Relaxed structures: Pnma Pt3Ge2(100) on Cmcm NbB(010)

1 cell of Pt3Ge2(100) on 5 of NbB(010), with [001] along [10-2]; the film is strained by +4.0% and −3.8% in the plane and +0.5% along its normal. The learned potential PET-MAD placed the film on the substrate, for up to three pairs of terminations. DFT then relaxed up to 6 Å on each side of the interface, with the rest of the substrate held and the rest of the film rigid, and the same atoms of each slab alone.

The interface (30 B, 16 Ge, 30 Nb and 24 Pt atoms), relaxed in r2SCAN+rVV10:
100
Lattice="-6.3284 3.2922 0 -3.1642 -6.5845 0 0 0 38.4" pbc="T T F"
Nb -8.705 -3.293 7.368
Nb -5.54 -3.293 7.368
Nb -2.376 -3.293 7.368
Nb -5.54 -0.001 7.368
Nb -2.376 -0.001 7.368
B -3.958 -4.943 8.105
B -7.122 -1.651 8.105
B -3.958 -1.651 8.105
B -0.794 -1.651 8.105
B -3.958 1.641 8.105
B -5.539 -4.94 9.09
B -2.375 -4.94 9.09
B -5.539 -1.647 9.09
B -2.375 -1.647 9.09
B -5.539 1.645 9.09
Nb -7.119 -3.295 9.849
Nb -3.954 -3.294 9.849
Nb -7.119 -0.002 9.849
Nb -3.954 -0.002 9.849
Nb -0.79 -0.002 9.849
Nb -5.537 -4.937 11.666
Nb -2.373 -4.937 11.666
Nb -5.537 -1.645 11.666
Nb -2.373 -1.645 11.666
Nb -5.537 1.647 11.666
B -7.119 -3.292 12.421
B -3.955 -3.292 12.421
B -7.119 0 12.421
B -3.955 0 12.421
B -0.791 0 12.421
B -8.702 -3.292 13.446
B -5.537 -3.292 13.446
B -2.373 -3.292 13.446
B -5.537 0 13.446
B -2.373 0 13.446
Nb -3.955 -4.935 14.186
Nb -7.12 -1.649 14.188
Nb -3.955 -1.646 14.189
Nb -0.792 -1.646 14.181
Nb -3.957 1.646 14.186
Nb -5.539 -3.295 16.021
Nb -5.541 0.003 16.042
Nb -2.369 0.002 16.039
Nb -8.704 -3.295 16.051
Nb -2.372 -3.293 16.052
B -3.95 -4.96 16.814
B -3.957 -1.66 16.788
B -7.13 -1.63 16.823
B -0.793 -1.645 16.812
B -3.952 1.662 16.783
B -5.542 -4.938 17.726
B -5.532 -1.651 17.73
B -2.385 -1.631 17.746
B -5.542 1.635 17.746
B -8.698 -1.65 17.79
Nb -3.964 -3.336 18.55
Nb -3.956 0.022 18.493
Nb -7.116 -3.288 18.562
Nb -7.171 0.037 18.616
Nb -0.76 -0.023 18.61
Pt -5.589 -1.529 20.052
Pt -5.439 -5.139 20.172
Pt -2.708 -1.64 20.199
Pt -5.259 1.68 20.23
Ge -7.655 -2.521 21.387
Ge -4.103 -3.482 21.519
Ge -0.83 -1.476 21.7
Ge -4.038 -0.014 21.691
Pt -3.644 -5.737 22.474
Pt -1.817 -3.584 22.522
Pt -6.498 -4.387 22.681
Pt -5.566 -1.806 22.707
Pt -1.082 -1.387 24.176
Pt -3.865 -0.081 24.196
Ge -4.982 2.366 24.608
Ge -3.408 -2.497 24.741
Ge -6.45 -0.46 24.691
Ge -4.889 -5.46 24.761
Pt -2.395 -4.935 24.931
Pt -5.962 -3.038 25.051
Pt -1.589 -2.792 26.588
Pt -4.795 -1.106 26.619
Pt -0.374 -0.263 26.593
Pt -3.56 1.41 26.609
Ge -2.566 -4.817 27.646
Ge -5.743 -3.152 27.695
Ge -2.567 -0.706 27.791
Ge -5.749 0.972 27.828
Pt -4.787 -5.285 28.838
Pt -7.967 -3.597 28.84
Pt -3.512 -2.721 28.824
Pt -6.705 -1.029 28.85
Pt -2.3 -0.855 30.505
Pt -5.992 1.109 30.523
Ge -4.841 -1.319 30.678
Ge -3.448 1.577 30.685
Ge -3.259 -6.201 30.839
Ge -1.876 -3.413 30.84
Pt -4.415 -3.833 31.153
Pt -7.041 -2.493 31.156

The strained slab of Pnma Pt3Ge2(100) alone (16 Ge and 24 Pt atoms), relaxed in r2SCAN+rVV10:
40
Lattice="-6.3284 3.2922 0 -3.1642 -6.5845 0 0 0 24" pbc="T T F"
Pt -3.3 -1.945 6.775
Pt -6.445 -0.3 6.821
Pt -2.058 0.495 6.774
Pt -5.21 2.129 6.825
Ge -4.256 -4.02 7.43
Ge -7.417 -2.374 7.52
Ge -1.106 -1.539 7.712
Ge -4.234 0.082 7.74
Pt -3.244 -6.062 8.822
Pt -2.129 -3.582 8.835
Pt -5.272 -1.971 8.84
Pt -6.385 -4.453 8.854
Pt -1.257 -1.45 10.316
Pt -4.066 -0.015 10.344
Ge -6.557 -0.565 10.678
Ge -5.11 2.406 10.68
Ge -4.968 -5.503 10.784
Ge -3.533 -2.532 10.78
Pt -2.462 -4.96 11.178
Pt -6.022 -3.09 11.202
Pt -1.695 -2.825 12.707
Pt -4.901 -1.139 12.738
Pt -0.48 -0.296 12.712
Pt -3.666 1.378 12.728
Ge -2.673 -4.849 13.766
Ge -5.85 -3.185 13.814
Ge -2.673 -0.738 13.91
Ge -5.856 0.94 13.947
Pt -3.619 -2.753 14.943
Pt -4.893 -5.318 14.957
Pt -8.074 -3.63 14.959
Pt -6.812 -1.062 14.969
Pt -2.407 -0.888 16.624
Pt -6.098 1.077 16.642
Ge -4.947 -1.352 16.797
Ge -3.554 1.545 16.804
Ge -3.365 -6.233 16.958
Ge -1.983 -3.446 16.96
Pt -4.522 -3.865 17.272
Pt -7.147 -2.526 17.275

The interface (30 B, 16 Ge, 30 Nb and 24 Pt atoms), relaxed in r2SCAN+rVV10:
100
Lattice="-6.3284 3.2922 0 -3.1642 -6.5845 0 0 0 38.4" pbc="T T F"
Nb -8.705 -3.293 7.338
Nb -5.54 -3.293 7.338
Nb -2.376 -3.293 7.338
Nb -5.54 -0.001 7.338
Nb -2.376 -0.001 7.338
B -3.958 -4.943 8.075
B -7.122 -1.651 8.075
B -3.958 -1.651 8.075
B -0.794 -1.651 8.075
B -3.958 1.641 8.075
B -5.539 -4.94 9.059
B -2.375 -4.94 9.059
B -5.539 -1.647 9.059
B -2.375 -1.647 9.059
B -5.539 1.645 9.059
Nb -7.119 -3.295 9.819
Nb -3.954 -3.294 9.819
Nb -7.119 -0.002 9.819
Nb -3.954 -0.002 9.819
Nb -0.79 -0.002 9.819
Nb -5.537 -4.937 11.636
Nb -2.373 -4.937 11.636
Nb -5.537 -1.645 11.636
Nb -2.373 -1.645 11.636
Nb -5.537 1.647 11.636
B -7.119 -3.292 12.39
B -3.955 -3.292 12.39
B -7.119 0 12.39
B -3.955 0 12.39
B -0.791 0 12.39
B -8.702 -3.292 13.416
B -5.537 -3.292 13.416
B -2.373 -3.292 13.416
B -5.537 0 13.416
B -2.373 0 13.416
Nb -3.957 -4.94 14.155
Nb -7.119 -1.642 14.154
Nb -3.956 -1.647 14.152
Nb -0.791 -1.646 14.153
Nb -3.953 1.649 14.152
Nb -8.712 -3.289 15.991
Nb -5.537 -3.29 16.018
Nb -2.365 -3.286 15.995
Nb -5.541 -0.004 16.016
Nb -2.364 0.011 16.02
B -3.949 -4.898 16.821
B -7.125 -1.678 16.81
B -3.951 -1.646 16.78
B -0.791 -1.641 16.786
B -3.953 1.65 16.782
B -5.532 -4.919 17.724
B -5.544 -1.662 17.715
B -2.359 -1.65 17.693
B -8.697 -1.639 17.737
B -5.545 1.66 17.678
Nb -7.122 -0.01 18.548
Nb -7.192 -3.352 18.623
Nb -3.913 -3.221 18.634
Nb -3.954 -0.005 18.55
Nb -0.758 0.023 18.571
Pt -2.164 -1.256 20.42
Pt -5.671 1.121 20.473
Ge -3.116 1.334 20.808
Ge -4.675 -1.369 20.868
Ge -9.284 -3.078 21.119
Pt -6.71 -2.676 21.125
Ge -7.953 -0.32 21.126
Pt -4.134 -4.102 21.154
Pt -3.037 -2.151 22.887
Pt -6.122 -0.491 22.893
Pt -1.757 0.37 22.858
Pt -4.837 2.131 22.929
Ge -3.987 -4.191 23.922
Ge -7.071 -2.448 24.014
Ge -7.086 1.603 24.016
Ge -3.94 -0.022 24.076
Pt -6.139 -4.565 25.138
Pt -1.834 -3.678 25.091
Pt -9.295 -2.937 25.113
Pt -4.848 -2.096 25.138
Pt -6.971 1.542 26.641
Pt -4.05 0.039 26.675
Ge -7.842 -4.04 27.128
Ge -3.087 -2.383 27.056
Ge -6.345 -0.959 27.133
Ge -1.608 0.676 27.056
Pt -2.447 -4.912 27.501
Pt -5.417 -3.382 27.535
Pt -4.472 -1.302 29.028
Pt -0.223 -0.416 28.995
Pt -7.712 0.402 29.005
Pt -3.305 1.18 29.036
Ge -8.68 -1.671 30.133
Ge -5.498 -3.334 30.196
Ge -5.513 0.791 30.284
Ge -2.341 -0.858 30.394
Pt -4.522 -5.389 31.119
Pt -7.733 -3.731 31.052
Pt -3.29 -2.928 31.124
Pt -6.483 -1.257 31.062

The strained slab of Pnma Pt3Ge2(100) alone (16 Ge and 24 Pt atoms), relaxed in r2SCAN+rVV10:
40
Lattice="-6.3284 3.2922 0 -3.1642 -6.5845 0 0 0 24" pbc="T T F"
Ge -3.701 -1.411 6.665
Ge -7.391 -1.234 6.661
Pt -5.03 0.615 6.739
Ge -6.05 -4.911 7.063
Pt -1.466 -2.229 7.102
Ge -6.257 2.944 7.184
Pt -3.442 -4.492 7.357
Pt -5.623 -2.595 7.549
Pt -1.731 0.39 8.974
Pt -4.588 2.192 8.961
Pt -3.18 -2.034 9.144
Pt -6.164 -0.308 9.125
Ge -3.885 -4.202 9.992
Ge -7.005 -2.404 10.056
Ge -0.801 -1.645 10.197
Ge -3.963 0.025 10.258
Pt -9.236 -2.936 11.237
Pt -6.037 -4.554 11.283
Pt -1.779 -3.696 11.275
Pt -4.891 -2.069 11.34
Pt -4.018 0.052 12.827
Pt -6.939 1.555 12.792
Ge -3.056 -2.37 13.208
Ge -1.577 0.689 13.207
Ge -7.811 -4.027 13.279
Ge -6.313 -0.946 13.285
Pt -2.416 -4.9 13.653
Pt -5.386 -3.369 13.686
Pt -6.52 2.889 15.147
Pt -4.44 -1.29 15.18
Pt -7.68 0.414 15.157
Pt -3.274 1.193 15.188
Ge -5.467 -3.321 16.348
Ge -8.648 -1.658 16.285
Ge -5.482 0.804 16.435
Ge -2.31 -0.845 16.546
Pt -7.702 -3.718 17.204
Pt -6.452 -1.245 17.214
Pt -4.491 -5.376 17.271
Pt -3.259 -2.915 17.276
